Relaxed crystal structures

Sc2CO (R-3m), relaxed in r2SCAN:
{"group": "R-3m", "cell": {"a": 3.235, "c": 15.846}, "sites": [["Sc", "6c", 0, 0, 0.2536], ["C", "3a", 0, 0, 0], ["O", "3b", 0, 0, 0.5]]}

Sc2OsZn (Fm-3m), relaxed in r2SCAN:
{"group": "Fm-3m", "cell": {"a": 6.502}, "sites": [["Sc", "8c", 0.25, 0.25, 0.25], ["Os", "4a", 0, 0, 0], ["Zn", "4b", 0.5, 0.5, 0.5]]}

Sc3Tc (P63/mmc), relaxed in r2SCAN:
{"group": "P6_3/mmc", "cell": {"a": 6.235, "c": 4.74}, "sites": [["Sc", "6h", 0.828, 0.656, 0.25], ["Tc", "2c", "1/3", "2/3", 0.25]]}

Sc2OsCd (Fm-3m), relaxed in r2SCAN:
{"group": "Fm-3m", "cell": {"a": 6.665}, "sites": [["Sc", "8c", 0.25, 0.25, 0.25], ["Os", "4a", 0, 0, 0], ["Cd", "4b", 0.5, 0.5, 0.5]]}

Sc2HfN2 (R-3m), no spin, relaxed in r2SCAN:
{"group": "R-3m", "cell": {"a": 3.214, "c": 23.755}, "sites": [["Sc", "6c", 0, 0, 0.2274], ["Hf", "3a", 0, 0, 0], ["N", "6c", 0, 0, 0.3878]]}

ScP (Fm-3m), relaxed in r2SCAN:
{"group": "Fm-3m", "cell": {"a": 5.318}, "sites": [["Sc", "4a", 0, 0, 0], ["P", "4b", 0.5, 0.5, 0.5]]}

Hf5Sb3 (P63/mcm), relaxed in r2SCAN:
{"group": "P6_3/mcm", "cell": {"a": 8.382, "c": 5.68}, "sites": [["Hf", "6g", 0.2478, 0, 0.25], ["Hf", "4d", "1/3", "2/3", 0], ["Sb", "6g", 0.6103, 0, 0.25]]}
